Relaxed point defects in InAlB2O6 (R-3)

Each is one defect in a periodic cell, named by the atoms that it adds and removes. Nearby atoms may have rearranged, and its site needn't be the most stable one. Unless it was free, the lattice is the bulk crystal's, which may come from another functional.

One O vacancy (Al13B26In13O77), relaxed in r2SCAN:
129
Lattice="-2.3234 9.39 4.8794 9.2937 -2.6828 4.8794 6.9702 6.7071 -4.8794" pbc="T T T"
Al 7.059 9.275 -2.565
Al 9.308 5.319 -2.482
Al 4.654 5.371 -2.441
B 4.645 2.68 -1.325
O 4.071 3.933 -1.313
O 8.721 3.93 -1.302
O 6.186 5.601 -1.31
O 10.824 5.573 -1.319
O 3.714 6.594 -1.314
O 8.353 6.593 -1.339
B 6.987 6.718 -1.35
B 11.611 6.699 -1.344
O 6.408 7.981 -1.344
O 8.453 9.612 -1.336
B 4.722 10.841 -1.197
In 6.751 11.813 -0.189
In 2.333 4.029 -0.014
In 6.98 4.028 0.001
In 11.616 4.03 -0.003
In 9.296 8.043 -0.004
In 4.664 8.052 0.013
O 0.991 1.414 1.241
O 2.939 0.068 1.298
B 2.365 1.306 1.296
B 6.969 1.34 1.337
O 5.599 1.457 1.315
O 10.245 1.469 1.323
O 3.118 2.454 1.301
O 7.761 2.467 1.323
O 12.407 2.476 1.317
O 0.577 4.096 1.334
O 5.228 4.114 1.313
O 9.889 4.122 1.328
O 14.536 4.123 1.307
B 4.649 5.361 1.332
B 9.31 5.371 1.341
B 13.965 5.37 1.344
O 3.278 5.484 1.305
O 7.939 5.486 1.314
O 12.6 5.508 1.334
O 0.79 6.469 1.296
O 5.443 6.484 1.309
O 10.104 6.494 1.315
O 14.768 6.496 1.324
O 2.902 8.14 1.306
O 7.553 8.117 1.311
O 12.213 8.144 1.317
B 2.325 9.389 1.335
B 11.622 9.389 1.331
O 5.611 9.498 1.332
O 10.253 9.498 1.308
O 3.113 10.516 1.319
O 7.764 10.49 1.323
O 9.869 12.147 1.301
O 3.266 13.549 1.313
O 7.884 13.481 1.277
O 5.424 14.546 1.312
B 6.983 9.369 1.36
O 5.205 12.175 1.387
B 4.641 13.416 1.359
Al 4.647 2.676 2.435
Al 9.295 2.686 2.443
Al 2.316 6.7 2.441
Al 6.979 6.695 2.442
Al 11.652 6.731 2.444
Al 9.284 10.733 2.424
Al 4.647 10.736 2.456
B 9.29 -0.004 3.54
B 2.299 4.03 3.525
B 6.967 4.022 3.547
B 11.638 4.039 3.545
O 1.725 5.268 3.548
O -0.809 6.935 3.533
O 1.371 7.925 3.539
B 0.001 8.036 3.535
B 4.657 8.039 3.536
B 9.311 8.041 3.543
O 12.97 11.958 3.534
B 6.974 12.07 3.541
B 11.599 12.073 3.528
O 8.497 -1.127 3.559
O 6.012 -0.128 3.562
O 10.661 -0.12 3.563
O 4.064 1.242 3.562
O 8.718 1.249 3.576
O 6.176 2.896 3.569
O 10.836 2.919 3.571
O 3.667 3.883 3.556
O 8.339 3.898 3.577
O 6.386 5.267 3.561
O 11.08 5.297 3.574
O 3.861 6.916 3.551
O 8.522 6.913 3.563
O 13.295 6.993 3.602
O 6.027 7.917 3.564
O 10.687 7.925 3.571
O -0.572 9.295 3.56
O 4.078 9.287 3.561
O 8.727 9.284 3.567
O 13.339 9.341 3.561
O 1.531 10.946 3.568
O 6.181 10.944 3.58
O 10.817 10.946 3.559
O 3.689 11.946 3.593
O 8.343 11.944 3.571
O 11.027 13.322 3.563
In 6.967 1.336 4.874
In 4.625 5.36 4.873
In 9.308 5.363 4.877
In 2.342 9.363 4.864
In 6.976 9.392 4.878
In 11.601 9.404 4.895
B 9.291 2.667 6.223
O 7.922 2.773 6.222
O 5.439 3.808 6.176
O 7.547 5.461 6.166
B 2.272 6.673 6.179
B 6.966 6.709 6.197
O 5.596 6.829 6.179
O 10.248 6.831 6.186
O 3.088 7.803 6.175
O 7.759 7.833 6.188
O 5.222 9.48 6.189
O 9.867 9.49 6.2
B 9.291 10.74 6.221
Al 6.967 4.046 7.301
Al 4.627 8.039 7.3
Al 9.293 8.044 7.32
In 6.965 6.666 9.715
